Relaxed crystal structures

Li2PtI6 (R-3), relaxed in r2SCAN+rVV10:
{"group": "R-3", "cell": {"a": 7.084, "c": 19.699}, "sites": [["Pt", "3a", 0, 0, 0], ["Li", "6c", 0, 0, 0.3303], ["I", "18f", 0.3032, -0.0097, 0.0802]]}

LiRhRuI6 (Fdd2), relaxed in r2SCAN+rVV10:
{"group": "Fdd2", "cell": {"a": 8.052, "b": 11.272, "c": 23.812}, "sites": [["Ru", "8a", 0, 0, 0.0833], ["Rh", "8a", 0, 0, 0.9158], ["Li", "8a", 0, 0, 0.5832], ["I", "16b", 0.2263, -0.0008, 0], ["I", "16b", 0.2409, 0.0116, 0.1623], ["I", "16b", 0.0111, 0.2381, 0.0883]]}

LiRhRuI6 (P312), no spin, relaxed in r2SCAN+rVV10:
{"group": "P312", "cell": {"a": 6.896, "c": 6.505}, "sites": [["Ru", "1c", "1/3", "2/3", 0], ["Rh", "1e", "2/3", "1/3", 0], ["Li", "1b", 0, 0, 0.5], ["I", "6l", 0.3552, 0.0003, 0.2309]]}

LiPdRhI6 (Fdd2), relaxed in r2SCAN+rVV10:
{"group": "Fdd2", "cell": {"a": 7.949, "b": 12.387, "c": 23.3}, "sites": [["Pd", "8a", 0, 0, 0.0832], ["Rh", "8a", 0, 0, 0.9158], ["Li", "8a", 0, 0, 0.7605], ["I", "16b", 0.2288, 0.0136, 0.0005], ["I", "16b", 0.2274, 0.0338, 0.1642], ["I", "16b", -0.0021, 0.2681, 0.09]]}

LiAuI3Cl (Pc), no spin, relaxed in r2SCAN+rVV10:
{"group": "Pa", "cell": {"a": 14.84, "b": 4.207, "c": 6.873, "beta": 120.64}, "sites": [["Au", "2a", 0, 0.7504, 0], ["Li", "2a", 0.9741, 0.2624, 0.5192], ["I", "2a", 0.1139, 0.7438, 0.4403], ["I", "2a", 0.1459, 0.1078, 0.9891], ["I", "2a", 0.8557, 0.3982, 0.021], ["Cl", "2a", 0.8982, 0.7568, 0.5933]]}

LiAuI3Br (Pc), no spin, relaxed in r2SCAN+rVV10:
{"group": "Pa", "cell": {"a": 14.872, "b": 4.251, "c": 6.965, "beta": 120.7}, "sites": [["Au", "2a", 0, 0.7492, 0], ["Li", "2a", 0.9865, 0.2567, 0.5117], ["I", "2a", 0.1163, 0.7408, 0.4373], ["I", "2a", 0.1442, 0.104, 0.984], ["I", "2a", 0.8569, 0.3985, 0.0226], ["Br", "2a", 0.8904, 0.7567, 0.5807]]}

LiBr (Fm-3m), no spin, relaxed in r2SCAN+rVV10:
{"group": "Fm-3m", "cell": {"a": 5.438}, "sites": [["Li", "4a", 0, 0, 0], ["Br", "4b", 0.5, 0.5, 0.5]]}

Li2Au2I5Br3 (P1), no spin, relaxed in r2SCAN+rVV10:
{"group": "P1", "cell": {"a": 14.653, "b": 4.219, "c": 6.916, "alpha": 90.23, "beta": 120.68, "gamma": 90.15}, "sites": [["Au", "1a", 0, 0.7492, 0], ["Li", "1a", 0.9871, 0.2541, 0.5102], ["I", "1a", 0.119, 0.7393, 0.4398], ["I", "1a", 0.1482, 0.1019, 0.9874], ["I", "1a", 0.8533, 0.4018, 0.0224], ["Br", "1a", 0.8904, 0.7569, 0.5786], ["Au", "1a", 0.5056, 0.2625, 0.0051], ["Li", "1a", 0.5038, 0.7716, 0.5472], ["I", "1a", 0.6275, 0.2851, 0.4439], ["Br", "1a", 0.6375, 0.9143, 0.9782], ["I", "1a", 0.3636, 0.6097, 0.0337], ["Br", "1a", 0.3952, 0.2662, 0.5834]]}

LiAuI3Br (Pc), relaxed in r2SCAN+rVV10:
{"group": "Pa", "cell": {"a": 14.871, "b": 4.251, "c": 6.964, "beta": 120.7}, "sites": [["Au", "2a", 0, 0.7492, 0], ["Li", "2a", 0.9865, 0.2568, 0.5117], ["I", "2a", 0.1163, 0.7407, 0.4373], ["I", "2a", 0.1442, 0.104, 0.984], ["I", "2a", 0.8569, 0.3984, 0.0226], ["Br", "2a", 0.8904, 0.7567, 0.5807]]}
